Relaxed structures: Pmc21 AlInN2(110) [wurtzite (10-10)] on R-3m MgAl2Se4(0001)

3 cells of AlInN2(110) on 8 of MgAl2Se4(0001), with [1-10] along [10-10]; the film is strained by +1.1% and −3.8% in the plane and +1.0% along its normal. The learned potential PET-MAD placed the film on the substrate, for up to three pairs of terminations. DFT then relaxed up to 6 Å on each side of the interface, with the rest of the substrate held and the rest of the film rigid, and the same atoms of each slab alone.

The strained slab of Pmc21 AlInN2(110) [wurtzite (10-10)] alone (42 Al, 42 In and 84 N atoms), relaxed in r2SCAN+rVV10:
168
Lattice="0 6.7102 0 -15.4966 0 0 0 0 32" pbc="T T F"
N -12.668 1.627 6.895
N -7.503 1.627 6.895
N -2.337 1.627 6.895
In -10.894 4.759 6.934
In -5.729 4.759 6.934
In -0.563 4.759 6.934
N -12.952 4.687 6.955
N -7.786 4.687 6.955
N -2.621 4.687 6.955
Al -10.956 1.462 7.252
Al -5.79 1.462 7.251
Al -0.625 1.462 7.252
N -15.249 2.987 7.717
N -10.084 2.987 7.717
N -4.918 2.987 7.717
Al -13.383 3.076 7.758
Al -8.218 3.077 7.758
Al -3.052 3.076 7.758
In -13.371 6.575 7.752
In -8.206 6.575 7.752
In -3.04 6.575 7.752
N -10.35 6.575 7.941
N -5.185 6.575 7.941
N -0.019 6.575 7.941
N -12.972 3.019 9.701
N -7.806 3.019 9.701
N -2.641 3.019 9.701
In -10.816 3.136 9.768
In -5.65 3.136 9.768
In -0.485 3.136 9.768
Al -10.857 6.528 9.818
Al -5.691 6.528 9.818
Al -0.526 6.528 9.818
N -12.7 6.678 9.828
N -7.535 6.678 9.828
N -2.369 6.678 9.828
N -15.282 1.332 10.614
N -10.116 1.332 10.614
N -4.951 1.332 10.614
Al -13.421 1.446 10.689
Al -8.255 1.446 10.689
Al -3.09 1.446 10.689
In -13.381 4.888 10.706
In -8.216 4.888 10.706
In -3.05 4.888 10.706
N -10.382 4.963 10.795
N -5.216 4.963 10.795
N -0.051 4.963 10.795
N -12.973 1.387 12.566
N -7.807 1.387 12.566
N -2.642 1.387 12.566
In -10.813 1.475 12.617
In -5.647 1.475 12.617
In -0.482 1.475 12.617
Al -10.855 4.901 12.655
Al -5.69 4.901 12.655
Al -0.524 4.901 12.655
N -12.712 5.027 12.726
N -7.546 5.027 12.726
N -2.381 5.027 12.726
N -15.295 6.393 13.506
N -10.129 6.393 13.506
N -4.963 6.393 13.506
In -13.396 3.235 13.616
In -8.23 3.235 13.616
In -3.065 3.235 13.616
Al -13.438 6.519 13.577
Al -8.272 6.519 13.577
Al -3.107 6.519 13.577
N -10.389 3.324 13.666
N -5.224 3.324 13.666
N -0.058 3.324 13.666
N -12.973 6.449 15.45
N -7.807 6.449 15.45
N -2.642 6.449 15.45
Al -10.855 3.253 15.539
Al -5.69 3.253 15.539
Al -0.524 3.253 15.539
In -10.813 6.537 15.501
In -5.647 6.537 15.501
In -0.482 6.537 15.501
N -12.712 3.379 15.611
N -7.546 3.379 15.611
N -2.381 3.379 15.611
N -15.295 4.744 16.39
N -10.129 4.744 16.39
N -4.963 4.744 16.39
In -13.396 1.587 16.5
In -8.23 1.587 16.5
In -3.065 1.587 16.5
Al -13.438 4.87 16.461
Al -8.272 4.87 16.461
Al -3.107 4.87 16.461
N -10.389 1.675 16.551
N -5.224 1.675 16.551
N -0.058 1.675 16.551
N -12.973 4.801 18.334
N -7.807 4.801 18.334
N -2.642 4.801 18.334
Al -10.855 1.605 18.423
Al -5.69 1.605 18.423
Al -0.524 1.605 18.423
In -10.813 4.888 18.386
In -5.647 4.888 18.386
In -0.482 4.888 18.386
N -12.712 1.731 18.495
N -7.546 1.731 18.495
N -2.381 1.731 18.495
N -15.295 3.096 19.274
N -10.129 3.096 19.274
N -4.963 3.096 19.274
Al -13.438 3.222 19.345
Al -8.272 3.222 19.345
Al -3.107 3.222 19.345
N -10.389 0.027 19.435
N -5.224 0.027 19.435
N -0.058 0.027 19.435
In -13.396 6.649 19.385
In -8.23 6.649 19.385
In -3.065 6.649 19.385
N -12.961 3.156 21.208
N -7.796 3.156 21.208
N -2.63 3.156 21.208
In -10.798 3.237 21.289
In -5.633 3.237 21.289
In -0.467 3.237 21.289
Al -10.836 6.677 21.306
Al -5.67 6.677 21.306
Al -0.505 6.677 21.306
N -12.699 0.076 21.382
N -7.533 0.076 21.382
N -2.368 0.076 21.382
N -15.286 1.449 22.174
N -10.12 1.449 22.174
N -4.955 1.449 22.174
Al -13.439 1.588 22.178
Al -8.274 1.588 22.178
Al -3.108 1.588 22.178
In -13.398 4.982 22.222
In -8.232 4.982 22.222
In -3.067 4.982 22.222
N -10.39 5.101 22.295
N -5.224 5.101 22.295
N -0.059 5.101 22.295
N -12.922 1.537 24.058
N -7.757 1.537 24.058
N -2.591 1.537 24.058
In -10.78 1.555 24.241
In -5.614 1.555 24.241
In -0.449 1.555 24.241
Al -10.8 5.043 24.229
Al -5.635 5.043 24.229
Al -0.469 5.043 24.229
N -12.668 5.134 24.281
N -7.503 5.134 24.281
N -2.337 5.134 24.281
Al -13.537 6.656 24.742
Al -8.371 6.656 24.742
Al -3.206 6.656 24.742
In -13.471 3.358 25.05
N -10.362 3.438 25.049
In -8.306 3.358 25.05
N -5.197 3.438 25.049
In -3.14 3.358 25.05
N -0.031 3.438 25.049
N -15.252 6.498 25.087
N -10.087 6.498 25.087
N -4.921 6.498 25.087
